Relaxed crystal structures

CdZn4Se4S (Imm2), relaxed in r2SCAN:
{"group": "Imm2", "cell": {"a": 4.03, "b": 20.11, "c": 5.722}, "sites": [["Cd", "2a", 0, 0, 0], ["Zn", "4d", 0, 0.203, 0.0213], ["Zn", "4d", 0, 0.4007, 0.0198], ["Se", "4d", 0, 0.105, 0.2758], ["Se", "4d", 0, 0.3016, 0.2743], ["S", "2b", 0, 0.5, 0.2309]]}

MgAlAsSe (R3m), relaxed in r2SCAN:
{"group": "R3m", "cell": {"a": 4.076, "c": 20.41}, "sites": [["Mg", "3a", 0, 0, 0], ["Al", "3a", 0, 0, 0.4975], ["As", "3a", 0, 0, 0.1273], ["Se", "3a", 0, 0, 0.6178]]}

MgSe (F-43m), relaxed in r2SCAN:
{"group": "F-43m", "cell": {"a": 5.947}, "sites": [["Mg", "4a", 0, 0, 0], ["Se", "4c", 0.25, 0.25, 0.25]]}

Zn3Te2Se (Cc), relaxed in r2SCAN:
{"group": "Cc", "cell": {"a": 7.305, "b": 12.653, "c": 7.302, "beta": 109.43}, "sites": [["Zn", "4a", 0, 0.0752, 0], ["Zn", "4a", 0.0044, 0.2398, 0.5183], ["Zn", "4a", 0.0267, 0.4165, 0.0194], ["Te", "4a", 0.3848, 0.0846, 0.1371], ["Te", "4a", 0.3853, 0.2529, 0.6369], ["Se", "4a", 0.3853, 0.4199, 0.1378]]}

Zn3Te2Se (Imm2), relaxed in r2SCAN:
{"group": "Imm2", "cell": {"a": 4.225, "b": 12.666, "c": 5.948}, "sites": [["Se", "2a", 0, 0, 0], ["Te", "4d", 0, 0.3347, 0.0033], ["Zn", "2b", 0, 0.5, 0.2737], ["Zn", "4d", 0, 0.1579, 0.241]]}

Zn4TeSe2S (I-42m), relaxed in r2SCAN:
{"group": "I-42m", "cell": {"a": 5.711, "c": 11.396}, "sites": [["Zn", "8i", 0.2302, 0.2302, 0.3737], ["Te", "2a", 0, 0, 0], ["Se", "4d", 0, 0.5, 0.25], ["S", "2b", 0, 0, 0.5]]}
